Relaxed surfaces of LaFe9Si4 (I4/mcm)

Miller indices refer to the conventional cell with roughly a = 7.9 Å, c = 11.6 Å. A slab's termination, or an adsorbate's site, needn't be the most stable one. Unless it was free, the lattice is the bulk crystal's, which may come from another functional.

A (312) slab (90 Fe, 10 La and 40 Si atoms, net moment 227.4 μB), relaxed in r2SCAN with the first 49 atoms held:
140
Lattice="8.1562 0 0 0.4129 19.8897 0 0 0 27.2798" pbc="T T F"
Si 1.396 16.95 11.456
Fe 7.602 1.334 11.599
Fe 0.414 3.725 11.646
Fe 4.886 11.307 11.59
Si 3.951 13.637 11.624
Fe 0.704 6.201 11.781
Fe 3.834 16.145 11.752
Si 2.61 4.647 12.29
Fe 1.823 14.631 12.317
Si 5.164 1.334 12.457
Fe 1.265 8.6 12.546
Fe 7.304 11.29 12.488
Si 3.405 18.556 12.577
Fe 6.746 5.259 12.718
Si 5.959 15.243 12.745
Fe 4.736 3.745 13.282
Fe 7.865 13.688 13.253
Si 4.618 6.252 13.411
Fe 3.683 8.583 13.444
Fe 8.155 16.165 13.389
Fe 0.967 18.555 13.435
Si 7.173 2.939 13.579
Fe 5.447 12.851 13.579
La 2.091 1.671 13.684
Fe 2.194 6.644 13.684
La 2.297 11.616 13.684
Fe 2.4 16.588 13.684
Fe 7.097 0.436 13.79
Si 5.371 10.348 13.79
Fe 0.704 4.705 13.924
Fe 3.834 14.622 13.933
Si 7.926 7.035 13.958
Fe 4.802 17.012 13.98
Fe 7.808 9.542 14.086
Fe 5.092 19.489 14.115
Si 6.997 17.934 14.624
Fe 5.798 8.028 14.651
Fe 3.122 4.687 14.822
Si 1.396 14.621 14.792
Fe 5.24 1.998 14.881
Si 7.379 11.954 14.911
Si 1.778 8.641 15.079
Fe 2.977 18.546 15.052
Fe 3.683 7.086 15.587
Fe 0.967 17.032 15.617
Fe 3.973 9.563 15.723
Si 0.85 19.54 15.745
Fe 7.658 1.98 15.778
Fe 4.942 11.953 15.77
Fe 7.049 4.659 7.942
Fe 1.075 1.945 7.962
Si 3.127 11.933 8.031
Si 5.771 8.321 8.317
Fe 6.861 18.621 8.36
Fe 4.965 17.02 8.685
Fe 3.382 1.809 8.816
Fe 7.852 9.462 8.794
Fe 2.212 9.844 8.774
Fe 0.842 11.833 8.823
Si 4.698 19.417 8.781
Fe 2.332 19.698 8.76
Fe 5.328 6.071 8.924
Fe 7.657 6.977 8.857
Si 7.247 16.208 8.875
Si 5.048 3.605 9.058
La 2.096 4.94 9.107
Fe 7.228 13.747 9.148
La 2.306 14.924 9.117
Fe 4.634 10.293 9.184
Si 7.808 0.35 9.382
Fe 7.591 2.863 9.415
Fe 3.703 7.957 9.354
Fe 4.864 12.817 9.428
Fe 0.797 17.863 9.352
Fe 5.626 1.276 9.866
Si 6.775 11.298 9.942
Si 1.267 7.982 10.112
Fe 5.45 15.197 10.18
Fe 3.282 17.92 10.152
Si 7.198 5.252 10.324
Si 1.543 1.906 10.446
Fe 2.78 11.827 10.389
Fe 3.436 0.38 10.898
Fe 0.75 10.333 10.858
Fe 3.746 2.843 11.036
Fe 4.728 5.256 11.082
Si 0.645 12.859 11.105
Fe 7.882 15.216 11.082
Si 3.174 9.541 11.199
Fe 1.482 19.443 11.231
Fe 6.14 3.279 11.316
Fe 6.377 13.264 11.338
La 6.305 8.284 11.44
La 6.474 18.242 11.401
Fe 3.127 7.036 11.464
La 6.263 4.991 15.914
Fe 1.245 6.244 15.893
Si 3.387 16.233 15.883
Fe 6.166 0.021 16.027
La 6.488 14.942 15.96
Fe 6.391 10.033 16.061
Fe 3.316 13.741 16.13
Si 1.205 3.741 16.169
Si 3.74 0.425 16.262
Fe 7.804 8.022 16.266
Fe 0.66 10.462 16.299
Fe 5.072 17.962 16.283
Fe 3.625 2.944 16.508
Fe 0.953 12.923 16.465
Fe 1.601 1.455 16.979
Si 2.863 11.402 16.983
Si 5.38 8.091 17.121
Si 3.08 5.277 17.232
Fe 1.526 15.265 17.236
Fe 7.505 17.98 17.189
Si 5.763 1.984 17.402
Fe 6.924 12.027 17.517
Fe 7.67 0.468 17.937
Fe 5.013 10.481 17.939
Si 4.762 12.969 17.942
Fe 0.662 5.348 18.018
Fe 3.974 15.313 18
Fe 7.882 2.998 18.186
La 2.207 8.303 18.187
Si 7.498 9.633 18.228
Fe 5.727 19.428 18.226
La 2.491 18.255 18.253
Fe 4.856 6.243 18.382
Fe 3.53 1.449 18.549
Fe 7.23 7.192 18.451
Fe 0.917 11.499 18.461
Si 5.692 16.974 18.494
Fe 2.151 3.436 18.592
Fe 4.678 3.778 18.558
Fe 2.512 13.434 18.591
Si 8.298 13.786 18.61
Fe 7.981 16.175 18.692
Fe 6.113 14.566 18.983
Si 6.759 4.952 19.06
Si 1.243 1.353 19.337

A (110) slab (36 Fe, 4 La and 16 Si atoms, net moment 92.1 μB), relaxed in r2SCAN:
56
Lattice="8.1562 0 0 -0.2064 8.1536 0 0 0 27.0276" pbc="T T F"
La 6.066 2.038 8.061
Fe 1.068 1.169 8.597
Fe 2.907 2.908 8.597
Si 6.88 5.16 8.676
Si 5.044 7.07 8.676
Fe 3.484 0.573 9.323
Fe 0.491 3.504 9.323
Fe 4.553 4.657 9.336
Fe 7.372 7.574 9.336
Fe 1.987 2.038 10.602
Fe 0.262 5.631 10.616
Fe 3.506 6.6 10.616
Fe 5.568 0.346 10.686
Si 7.721 1.537 10.696
Si 4.41 2.539 10.696
Fe 6.563 3.731 10.686
Si 2.433 4.439 10.679
Fe 5.962 6.115 10.713
Si 1.335 7.791 10.679
Fe 3.467 0.578 11.939
Fe 0.508 3.499 11.939
Fe 4.533 4.646 12.022
Fe 7.392 7.584 12.022
Fe 1.065 1.101 12.709
Fe 2.91 2.976 12.709
Si 6.987 5.128 12.714
Si 4.937 7.103 12.714
La 6.066 2.038 13.506
La 1.884 6.115 13.522
Si 3.012 1.051 14.313
Si 0.963 3.026 14.313
Fe 5.04 5.178 14.319
Fe 6.885 7.053 14.319
Fe 0.558 0.569 15.006
Fe 3.417 3.508 15.006
Fe 7.442 4.655 15.089
Fe 4.483 7.575 15.089
Si 6.614 0.363 16.349
Fe 1.987 2.038 16.315
Si 5.517 3.714 16.349
Fe 1.387 4.423 16.341
Si 3.539 5.614 16.331
Si 0.229 6.616 16.331
Fe 2.381 7.808 16.341
Fe 4.443 1.554 16.412
Fe 7.688 2.523 16.412
Fe 5.962 6.115 16.426
Fe 0.578 0.58 17.692
Fe 3.397 3.497 17.692
Fe 7.459 4.65 17.705
Fe 4.466 7.581 17.705
Si 2.906 1.083 18.352
Si 1.069 2.994 18.352
Fe 5.043 5.246 18.431
Fe 6.882 6.985 18.431
La 1.884 6.115 18.967

A (102) slab (90 Fe, 10 La and 40 Si atoms, net moment 227.4 μB), relaxed in r2SCAN with the first 46 atoms held:
140
Lattice="8.0523 0 0 0 19.894 0 0 0 27.2763" pbc="T T F"
Fe 4.95 6.384 11.543
Fe 3.102 16.331 11.543
Si 6.614 2.157 11.697
Fe 2.392 9.702 11.706
Si 1.438 12.104 11.697
Fe 5.66 19.649 11.706
Si 2.588 7.198 11.79
Si 5.465 17.145 11.79
Fe 4.537 8.794 12.365
Fe 3.515 18.741 12.365
Fe 0.924 2.139 12.547
Fe 7.128 12.086 12.547
Fe 3.102 4.888 12.628
Fe 4.95 14.835 12.628
Fe 0.511 8.18 12.81
Fe 7.541 18.127 12.81
Si 6.614 9.775 13.386
Si 1.438 19.722 13.386
Si 5.465 4.869 13.479
Fe 6.418 7.271 13.47
Si 2.588 14.816 13.479
Fe 1.634 17.218 13.47
Fe 7.128 0.643 13.633
Fe 0.924 10.589 13.633
La 4.026 1.884 13.77
Fe 4.026 6.857 13.77
La 4.026 11.831 13.77
Fe 4.026 16.804 13.77
Fe 7.128 3.125 13.907
Fe 0.924 13.072 13.907
Fe 1.634 6.443 14.07
Si 2.588 8.845 14.061
Fe 6.418 16.39 14.07
Si 5.465 18.792 14.061
Si 1.438 3.939 14.153
Si 6.614 13.886 14.153
Fe 7.541 5.534 14.729
Fe 0.511 15.481 14.729
Fe 4.95 8.827 14.911
Fe 3.102 18.773 14.911
Fe 0.924 1.628 14.992
Fe 7.128 11.575 14.992
Fe 3.515 4.92 15.174
Fe 4.537 14.867 15.174
Si 5.465 6.516 15.75
Si 2.588 16.463 15.75
Fe 0.707 8.467 7.916
Fe 7.346 18.414 7.916
Fe 4.994 1.543 8.072
Fe 7.425 4.818 8.127
Fe 3.059 11.49 8.072
Fe 0.627 14.765 8.127
Si 1.291 6.249 8.669
Si 6.761 16.196 8.669
Si 2.609 1.512 8.768
Fe 1.564 3.877 8.819
Si 5.443 11.459 8.768
Fe 6.488 13.824 8.819
Fe 4.026 3.563 8.856
Fe 4.027 13.51 8.856
Fe 7.094 7.113 9.036
Fe 0.958 17.06 9.036
La 4.044 8.478 9.163
Fe 7.07 9.671 9.195
La 4.008 18.425 9.163
Fe 0.983 19.618 9.195
Si 6.635 0.449 9.394
Fe 6.392 3.057 9.373
Si 5.431 5.432 9.35
Si 1.418 10.396 9.394
Fe 1.66 13.004 9.373
Si 2.621 15.379 9.35
Fe 0.499 2.086 9.979
Fe 7.554 12.033 9.979
Fe 3.063 5.411 10.136
Fe 4.989 15.358 10.136
Fe 0.912 8.096 10.261
Fe 7.14 18.043 10.261
Fe 4.539 1.511 10.434
Fe 3.513 11.458 10.434
Si 2.599 3.073 10.976
Si 5.453 13.02 10.976
Fe 2.39 0.583 11.125
Fe 5.662 10.53 11.125
Fe 4.909 3.903 11.22
Si 6.613 8.137 11.163
Fe 3.143 13.85 11.22
Si 1.44 18.084 11.163
Fe 8.039 0.167 11.401
Fe 0.014 10.114 11.401
La 8.036 5.141 11.483
La 0.017 15.088 11.483
Si 6.586 1.627 15.817
Fe 5.619 3.99 15.831
Si 1.466 11.574 15.817
Fe 2.433 13.937 15.831
Fe 3.074 7.327 16.04
La 0.02 8.575 16.031
Fe 4.978 17.274 16.04
La 8.033 18.522 16.031
Fe 8.042 3.601 16.119
Fe 0.01 13.548 16.119
Fe 3.134 9.816 16.312
Fe 4.918 19.763 16.312
Fe 2.397 3.182 16.399
Si 1.425 5.544 16.358
Fe 5.655 13.129 16.399
Si 6.627 15.491 16.358
Si 2.588 0.693 16.547
Si 5.464 10.64 16.547
Fe 4.517 2.202 17.173
Fe 3.535 12.149 17.173
Fe 7.132 5.518 17.378
Fe 4.943 8.339 17.421
Fe 0.921 15.465 17.378
Fe 3.109 18.286 17.421
Fe 0.468 1.661 17.52
Fe 7.584 11.608 17.52
Si 6.572 3.192 18.013
Si 1.481 13.139 18.013
Fe 6.385 0.714 18.135
Fe 1.668 10.661 18.135
Si 2.626 8.347 18.226
Si 5.426 18.294 18.226
Fe 0.876 4.023 18.365
La 4.007 5.203 18.364
Fe 0.994 6.64 18.384
Fe 7.176 13.97 18.365
La 4.045 15.15 18.364
Fe 7.059 16.587 18.384
Fe 4.035 0.336 18.69
Si 2.53 2.271 18.704
Si 6.769 7.447 18.727
Fe 6.483 9.829 18.672
Fe 4.017 10.283 18.69
Si 5.522 12.218 18.704
Si 1.283 17.394 18.727
Fe 1.569 19.776 18.672
Fe 0.558 8.863 19.367
Fe 7.494 18.81 19.367

A (114) slab (72 Fe, 8 La and 32 Si atoms, net moment 184 μB), relaxed in r2SCAN with the first 44 atoms held:
112
Lattice="11.3876 0 0 5.6938 12.7977 0 0 0 25.9307" pbc="T T F"
Si 8.541 10.313 11.058
Si 2.847 3.966 11.16
Fe 6.488 6.679 11.345
Fe 10.594 6.679 11.345
Fe 1.54 1.847 11.485
Fe 4.154 1.847 11.485
Fe 4.177 6.036 11.675
Fe 12.904 6.036 11.675
Si 4.881 8.503 11.986
Si 12.2 8.503 11.986
Fe 14.235 9.975 11.993
La 5.694 11.728 12.037
La 11.388 11.728 12.037
Fe 8.541 0.684 12.081
Si 6.507 2.156 12.088
Si 10.575 2.156 12.088
Fe 7.211 4.623 12.399
Fe 9.871 4.623 12.399
Fe 7.234 8.812 12.589
Fe 9.848 8.812 12.589
Fe 4.9 3.98 12.729
Fe 12.182 3.98 12.729
Si 8.541 6.693 12.914
Si 2.847 0.346 13.016
Fe 14.235 7.649 13.186
Fe 2.847 2.796 13.336
Fe 8.541 2.796 13.336
Fe 8.541 10.741 13.487
Si 2.847 5.246 13.656
Si 14.235 11.698 13.758
Fe 0.794 1.613 13.943
Fe 4.9 1.613 13.943
Fe 12.928 9.578 14.083
Fe 15.542 9.578 14.083
Fe 7.211 0.97 14.273
Fe 9.871 0.97 14.273
Si 6.507 3.436 14.584
Si 10.575 3.436 14.584
Fe 8.541 4.909 14.591
La 5.694 6.662 14.635
La 11.388 6.662 14.635
Fe 8.541 8.415 14.68
Si 6.507 9.888 14.686
Si 10.575 9.888 14.686
Si 14.235 10.659 7.995
Fe 2.847 0.168 8.113
Fe 8.541 0.283 8.088
Fe 8.541 4.963 8.154
Fe 14.235 8.221 8.396
Si 8.541 2.613 8.555
Si 8.541 9.096 8.65
Fe 12.197 11.813 8.788
Fe 16.272 11.813 8.788
Fe 7.289 6.956 8.879
Fe 9.793 6.956 8.879
Fe 7.265 11.148 9.097
Fe 9.817 11.148 9.097
Si 0.824 0.726 9.385
Si 4.87 0.726 9.385
Fe 2.847 2.193 9.431
Si 4.908 7.206 9.448
Si 12.174 7.206 9.448
La 5.755 4.065 9.53
La 11.327 4.065 9.53
Fe 2.847 5.806 9.575
Fe 12.868 9.697 9.789
Fe 15.601 9.697 9.789
Fe 7.218 1.082 9.937
Fe 9.863 1.082 9.937
Fe 6.498 9.052 10.114
Fe 10.584 9.052 10.114
Si 14.235 11.769 10.317
Si 8.541 5.428 10.485
Fe 8.541 12.707 10.59
Fe 8.541 7.871 10.771
Fe 14.235 7.893 10.752
Fe 8.541 3.023 10.906
Fe 7.208 12.346 14.989
Fe 9.873 12.346 14.989
Fe 4.161 3.753 15.164
Fe 12.921 3.753 15.164
Fe 12.196 11.698 15.293
Fe 16.273 11.698 15.293
Si 2.847 1.639 15.554
Si 14.235 8.054 15.577
Fe 8.541 2.564 15.794
Fe 14.235 10.483 15.89
Fe 8.541 10.507 16.028
Fe 2.847 5.694 16.159
Si 8.541 0.166 16.303
Si 8.541 6.624 16.495
Fe 7.267 4.524 16.637
Fe 9.814 4.524 16.637
Fe 4.916 9.259 16.569
Fe 12.165 9.259 16.569
Fe 7.25 8.687 16.851
Fe 9.832 8.687 16.851
La 5.712 1.555 17.051
La 11.369 1.555 17.051
Si 6.478 11.186 17.145
Si 10.603 11.186 17.145
Fe 8.541 12.562 17.107
Fe 2.847 3.53 17.222
Si 4.89 4.836 17.262
Si 12.191 4.836 17.262
Fe 4.135 7.187 17.568
Fe 12.946 7.187 17.568
Fe 12.927 11.308 17.697
Fe 15.542 11.308 17.697
Fe 6.472 6.562 17.794
Fe 10.61 6.562 17.794
Si 14.235 9.246 18.024

A (211) slab (72 Fe, 8 La and 32 Si atoms, net moment 180.6 μB), relaxed in r2SCAN with the first 44 atoms held:
112
Lattice="8.1562 0 0 -3.7684 13.4908 0 0 0 29.8279" pbc="T T F"
Fe 3.122 5.015 12.431
Fe 3.973 9.973 12.474
Fe 0.911 13.372 12.615
Fe -1.781 10.441 12.692
Fe 3.683 7.51 12.769
Fe 0.621 10.91 12.91
Fe 5.24 2.376 12.953
Fe 1.265 6.742 13.235
Fe -0.348 8.547 13.278
Si 2.816 11.929 13.385
La 6.272 5.544 13.552
Fe -1.204 12.606 13.7
Fe -0.498 2.515 13.841
Si 1.19 4.313 13.876
Si 5.371 8.695 14.123
Si 0.437 0.214 14.211
Fe 3.627 3.571 14.307
Fe 6.169 0.646 14.413
Fe 4.942 11.213 14.518
Si 3.744 1.079 14.614
Si 3.198 6.089 14.702
Si -0.777 10.47 14.95
Fe 0.911 12.269 14.985
Fe 1.617 2.177 15.125
La 2.297 9.24 15.273
Si 5.753 2.854 15.441
Fe 0.761 6.236 15.548
Fe -0.852 8.041 15.591
Fe -0.208 3.874 15.915
Fe 3.329 12.407 15.872
Fe 2.194 4.342 16.133
Fe 4.886 7.273 16.056
Fe 7.658 1.411 16.211
Fe 4.596 4.811 16.351
Fe -2.71 9.768 16.395
Fe 5.24 0.643 16.676
Fe 3.627 2.448 16.719
Si -1.365 5.83 16.826
La -1.678 12.936 16.994
Fe 2.771 6.507 17.141
Fe -0.291 9.906 17.282
Si 1.396 11.705 17.317
Si 1.19 2.596 17.564
Si 0.643 7.605 17.653
Si -1.025 4.883 7.935
La -1.867 7.924 8.607
Si 1.615 1.375 8.829
Fe 4.84 4.935 8.753
Fe 3.064 6.799 8.751
Fe 6.201 2.945 9.012
Fe 3.691 2.578 9.121
Fe -0.836 11.206 9.052
Fe 0.69 5.982 9.181
Fe 0.465 3.449 9.35
Fe 1.264 8.474 9.485
Fe 3.493 0.143 9.616
Fe -2.585 12.766 9.816
Fe 7.694 1.182 9.919
Si 2.604 4.558 9.952
La 2.316 11.67 10.181
Fe -1.392 5.165 10.278
Fe 3.663 8.591 10.398
Si -2.855 10.391 10.38
Si 5.259 1.349 10.662
Si 4.627 6.305 10.833
Fe -0.368 9.681 10.815
Fe 2.173 6.763 10.949
Fe 4.736 3.793 11.001
Si -0.244 7.165 11.21
Si -0.742 12.178 11.34
Si 7.15 3.063 11.462
Fe 0.706 4.851 11.533
Fe 5.801 8.295 11.691
La 2.134 1.863 11.914
Si 1.766 8.961 12.013
Fe -3.212 12.329 12.077
Fe 7.105 0.657 12.164
Fe 3.833 10.968 17.752
Fe -1.773 8.018 17.874
Fe 0.756 5.113 17.995
Si 3.963 8.476 18.07
Si 7.187 0 18.16
Si 3.179 4.383 18.365
Fe 4.871 6.145 18.447
Fe 1.81 9.578 18.571
La 6.278 3.114 18.658
Fe 4.731 0.131 18.941
Si -2.209 10.198 18.87
Fe 3.103 1.964 19.018
Fe -0.852 6.338 19.355
Fe -0.061 11.279 19.43
Fe 0.73 1.186 19.52
Fe 2.389 11.797 19.537
Fe -0.273 8.807 19.696
Fe -3.291 12.191 19.815
Fe 1.318 3.633 19.86
Fe 5.488 7.916 20.106
Fe 3.863 9.902 20.161
La 2.304 6.846 20.347
Si -1.122 13.338 20.259
Fe 3.742 3.822 20.613
Fe 6.714 0.515 20.667
Si 5.483 5.545 20.796
Si 4.545 1.517 20.922
Si 1.513 10.041 20.982
Fe -0.376 4.802 21.127
Fe 0.997 12.553 21.349
Fe 2.277 2.037 21.499
Si -0.084 2.427 21.463
Fe 5.896 3.261 21.7
Si 3.326 11.748 21.713
Fe 0.676 0.116 21.775

A (110) slab (36 Fe, 4 La and 16 Si atoms, net moment 90.9 μB), relaxed in r2SCAN with the first 18 atoms held:
56
Lattice="8.1562 0 0 -0.2064 8.1536 0 0 0 26.2338" pbc="T T F"
Fe 3.477 0.586 11.974
Fe 0.498 3.491 11.974
Fe 4.529 4.645 11.997
Fe 7.396 7.585 11.997
Fe 1.059 1.086 12.72
Fe 2.916 2.991 12.72
Si 6.967 5.136 12.701
Si 4.958 7.094 12.701
La 6.066 2.038 13.514
La 1.884 6.115 13.514
Si 2.992 1.059 14.327
Si 0.983 3.018 14.327
Fe 5.034 5.163 14.308
Fe 6.891 7.068 14.308
Fe 0.554 0.568 15.031
Fe 3.421 3.508 15.031
Fe 7.452 4.663 15.054
Fe 4.473 7.567 15.054
La 6.066 2.038 8.041
La 1.884 6.115 8.041
Fe 1.092 1.12 8.596
Fe 2.883 2.957 8.596
Si 6.944 5.158 8.641
Si 4.981 7.072 8.641
Fe 4.549 4.665 9.284
Fe 7.376 7.565 9.284
Fe 3.469 0.594 9.36
Fe 0.506 3.483 9.36
Fe 1.987 2.038 10.639
Fe 5.594 0.352 10.665
Si 7.725 1.538 10.676
Si 4.406 2.538 10.676
Fe 6.537 3.724 10.665
Si 2.426 4.469 10.676
Fe 0.211 5.601 10.665
Fe 5.962 6.115 10.668
Fe 3.558 6.629 10.665
Si 1.342 7.762 10.676
Si 6.592 0.376 16.324
Fe 1.987 2.038 16.288
Si 5.54 3.701 16.324
Si 3.56 5.631 16.324
Si 0.209 6.599 16.324
Fe 4.429 1.522 16.395
Fe 7.702 2.555 16.395
Fe 1.409 4.466 16.395
Fe 5.962 6.115 16.405
Fe 2.359 7.764 16.395
Fe 0.572 0.587 17.604
Fe 3.403 3.49 17.604
Fe 7.471 4.644 17.708
Fe 4.453 7.586 17.708
Si 2.9 1.148 18.324
Si 1.075 2.928 18.324
Fe 5.095 5.225 18.386
Fe 6.83 7.005 18.386

A (312) slab (90 Fe, 10 La and 40 Si atoms, net moment 227.6 μB), relaxed in r2SCAN:
140
Lattice="8.1562 0 0 0.4129 19.8897 0 0 0 27.2524" pbc="T T F"
Fe 1.319 8.562 7.915
Si 3.377 18.613 7.958
Si 6.007 15.007 8.242
Fe 6.655 5.412 8.317
Fe 4.76 3.809 8.649
Si 4.489 6.202 8.725
Fe 2.121 6.46 8.719
Fe 8.088 16.193 8.74
Fe 2.47 16.528 8.703
Fe 1.091 18.522 8.749
Si 7.049 3.005 8.823
Fe 3.58 8.482 8.767
Fe 5.541 12.754 8.818
Fe 7.909 13.727 8.933
La 2.341 11.604 9.049
Fe 7.044 0.548 9.075
La 2.123 1.72 9.062
Si 5.223 10.302 9.052
Fe 4.892 16.961 9.114
Fe 0.586 4.651 9.337
Si 8.008 7.037 9.332
Fe 7.779 9.532 9.337
Fe 3.956 14.597 9.292
Fe 5.101 19.497 9.36
Fe 5.823 7.966 9.791
Si 7.012 17.985 9.886
Fe 5.264 1.98 10.121
Fe 3.076 4.716 10.11
Si 1.524 14.715 10.072
Si 7.372 11.885 10.186
Fe 3.024 18.509 10.315
Si 1.731 8.588 10.384
Fe 3.632 7.059 10.835
Fe 0.999 17.038 10.779
Fe 7.694 2.013 11.025
Fe 3.925 9.512 10.991
Fe 4.927 11.953 11.01
Si 0.885 19.552 11.035
Si 3.41 16.225 11.138
Fe 1.268 6.241 11.179
Fe 6.335 9.954 11.231
Fe 6.194 0.047 11.268
Si 1.208 3.74 11.44
La 6.265 5.041 11.355
Fe 3.341 13.73 11.424
La 6.493 14.993 11.407
Fe 5.117 17.974 11.507
Si 3.761 0.428 11.566
Fe 7.793 8.031 11.556
Fe 0.6 10.411 11.576
Fe 3.642 2.945 11.669
Fe 0.904 12.926 11.664
Si 2.793 11.331 12.219
Fe 1.638 1.429 12.268
Si 5.357 8.014 12.376
Fe 7.55 17.96 12.407
Si 3.187 5.371 12.543
Fe 1.488 15.318 12.5
Fe 6.938 11.939 12.619
Si 5.761 2.023 12.672
Fe 7.669 0.478 13.173
Fe 4.915 10.414 13.182
Fe 7.946 2.965 13.354
Fe 0.748 5.365 13.379
Si 4.814 12.931 13.364
Fe 3.902 15.268 13.404
Si 7.34 9.618 13.493
Fe 5.684 19.521 13.503
Fe 2.194 3.384 13.626
La 2.267 8.362 13.638
Fe 2.4 13.329 13.626
La 2.534 18.296 13.615
Fe 7.273 7.136 13.749
Fe 0.898 11.389 13.848
Si 5.617 17.039 13.759
Fe 3.64 1.402 13.873
Fe 4.598 3.802 13.898
Si 8.143 13.726 13.889
Fe 4.875 6.289 14.079
Fe 8.042 16.243 14.071
Si 6.783 4.744 14.581
Fe 6.019 14.718 14.633
Si 1.201 1.396 14.709
Fe 5.406 8.697 14.846
Fe 3.313 11.339 14.752
Si 7.6 18.643 14.876
Fe 2.75 5.338 14.985
Si 2.008 15.326 15.034
Fe 0.746 3.823 15.583
Fe 3.897 13.731 15.588
Si 0.627 6.339 15.686
Fe 7.84 8.683 15.746
Fe 4.201 16.246 15.676
Fe 5.164 18.626 15.696
Si 3.18 3.028 15.813
La 6.464 11.664 15.846
Fe 1.46 12.927 15.828
La 6.279 1.727 15.897
Fe 6.35 6.72 15.984
Fe 6.621 16.703 16.022
Fe 3.12 0.526 16.074
Si 1.391 10.432 16.114
Fe 4.85 4.754 16.227
Si 3.915 7.105 16.217
Fe 8.03 14.704 16.243
Fe 0.875 17.145 16.261
Fe 1.168 19.598 16.417
Fe 3.802 9.619 16.474
Fe 1.776 8.148 16.937
Si 3.07 18.069 16.868
Fe 1.311 2.052 17.142
Fe 7.279 4.788 17.131
Si 5.584 14.772 17.066
Si 3.276 11.942 17.18
Si 5.945 8.672 17.366
Fe 7.133 18.692 17.462
Fe 3.802 2.117 17.916
Fe 7.856 7.16 17.892
Fe 5.178 17.125 17.915
Si 4.949 19.62 17.92
Fe 0.845 12.06 17.96
Fe 8.065 9.696 18.138
La 2.265 5.048 18.19
Fe 5.5 6.219 18.178
La 2.459 15.054 18.204
Si 7.734 16.355 18.2
Fe 5.048 12.93 18.32
Si 5.495 3.763 18.429
Fe 7.416 13.903 18.434
Fe 2.266 0.307 18.534
Si 8.055 0.566 18.527
Fe 3.709 8.135 18.503
Fe 2.331 10.129 18.549
Fe 4.869 10.464 18.513
Fe 1.221 18.175 18.485
Fe 7.784 2.958 18.603
Fe 5.889 1.355 18.935
Si 6.949 11.65 19.011
Si 1.423 8.044 19.294
Fe 3.482 18.096 19.338

A (111) slab (90 Fe, 10 La and 40 Si atoms, net moment 226.7 μB), relaxed in r2SCAN with the first 51 atoms held:
140
Lattice="11.3876 0 0 -5.6938 12.9936 0 0 0 28.2257" pbc="T T F"
Fe -0.794 11.163 11.838
Fe 6.488 11.163 11.838
La 0 7.874 11.922
La 5.694 7.874 11.922
Fe -0.794 4.585 12.006
Fe 6.488 4.585 12.006
Si 8.541 6.154 11.987
Fe 7.234 2.132 12.29
Fe 9.848 2.132 12.29
Fe 1.517 10.846 12.488
Fe 4.177 10.846 12.488
Si 0.813 2.741 12.587
Si 4.881 2.741 12.587
Fe 8.541 0.05 12.729
Fe 2.847 6.444 12.938
Si -2.847 12.115 13.085
Fe 2.847 4.002 13.201
Fe 8.541 4.002 13.201
Si 2.847 8.882 13.317
Fe 2.847 1.559 13.464
Fe -2.847 7.954 13.674
Si 0.813 5.263 13.816
Si 4.881 5.263 13.816
Fe -4.177 10.151 13.915
Fe -1.517 10.151 13.915
Fe -1.54 5.872 14.113
Fe 7.234 5.872 14.113
Si 8.541 1.85 14.415
Fe -0.794 3.419 14.397
Fe 6.488 3.419 14.397
La 0 0.13 14.481
La 5.694 0.13 14.481
Si 2.847 11.403 14.546
Fe 0.794 9.834 14.565
Fe 4.9 9.834 14.565
Fe 1.54 7.381 14.849
Fe 4.154 7.381 14.849
Fe 1.517 3.102 15.047
Fe 4.177 3.102 15.047
Si -0.813 7.99 15.146
Si 6.507 7.99 15.146
Fe 2.847 5.299 15.288
Fe -2.847 11.694 15.497
Si 8.541 4.371 15.644
Fe -2.847 9.251 15.76
Fe 2.847 9.251 15.76
Si 2.847 1.137 15.876
Fe -2.847 6.808 16.023
Fe 8.541 0.209 16.233
Si -0.813 10.512 16.375
Si 6.507 10.512 16.375
Fe -2.847 8.907 7.908
Si 8.541 1.604 8.021
Fe 8.541 6.444 8.042
Fe 2.847 6.721 8.01
Si -2.847 11.39 8.321
Fe 8.541 4.022 8.458
Fe 2.847 10.446 8.546
Si -0.842 7.625 8.731
Si 6.536 7.625 8.731
Fe 1.606 12.689 8.805
Fe 4.088 12.689 8.805
Fe 1.466 8.399 9.04
Fe 4.228 8.399 9.04
Si 2.847 4.508 9.318
Fe 0.842 5.972 9.262
Fe 4.852 5.972 9.262
Si 2.847 0.81 9.4
La 0.038 2.673 9.397
La 5.655 2.673 9.397
Fe -4.848 12.298 9.44
Fe -0.846 12.298 9.44
Fe -4.222 9.82 9.682
Fe -1.472 9.82 9.682
Fe -1.518 5.552 9.879
Fe 7.212 5.552 9.879
Si 0.808 10.547 10.056
Si 4.886 10.547 10.056
Fe -2.847 7.781 10.183
Fe 8.541 1.204 10.42
Si 2.847 6.868 10.529
Fe 2.847 11.753 10.638
Fe -2.847 11.682 10.673
Si 8.541 3.617 10.795
Fe 2.847 9.3 10.872
Fe 2.847 2.729 11.085
Si 6.503 0.006 11.245
Si 10.578 0.006 11.245
Fe 1.501 4.919 11.343
Fe 4.192 4.919 11.343
Fe 1.546 0.625 11.523
Fe 4.148 0.625 11.523
Si -2.847 9.582 11.843
Fe 7.202 2.396 16.45
Fe 9.88 2.396 16.45
Fe 1.543 11.116 16.684
Fe 4.151 11.116 16.684
Si 2.847 7.095 16.949
La -0.008 5.362 16.962
La 5.702 5.362 16.962
Fe 0.8 8.668 16.984
Fe 4.893 8.668 16.984
Fe 0.82 2.093 17.136
Fe 4.873 2.093 17.136
Si 2.847 3.655 17.115
Fe -4.139 12.642 17.421
Fe -1.555 12.642 17.421
Fe -1.521 8.348 17.589
Fe 7.215 8.348 17.589
Si 6.506 0.255 17.66
Si 10.575 0.255 17.66
Fe -2.847 10.534 17.846
Fe 8.541 3.986 18.074
Fe 8.541 1.534 18.311
Si 2.847 9.681 18.291
Fe 2.847 1.574 18.417
Si 8.541 6.398 18.522
Fe 2.847 12.093 18.594
Fe 2.847 5.509 18.76
Si -0.766 2.722 18.872
Si 6.459 2.722 18.872
Fe 1.58 7.678 19.025
Fe 4.114 7.678 19.025
Fe 1.498 3.486 19.269
Fe 4.195 3.486 19.269
Fe 0.846 0.867 19.458
Fe 4.848 0.867 19.458
La -0.054 10.571 19.497
La 5.748 10.571 19.497
Si -2.847 12.386 19.524
Fe -0.824 7.311 19.617
Fe 6.518 7.311 19.617
Si -2.847 8.775 19.615
Fe -1.36 4.822 19.821
Fe 7.054 4.822 19.821
Si 0.835 5.686 20.005
Si 4.859 5.686 20.005
Fe 7.287 0.619 20.119
Fe 9.794 0.619 20.119
Fe 8.541 2.855 20.351
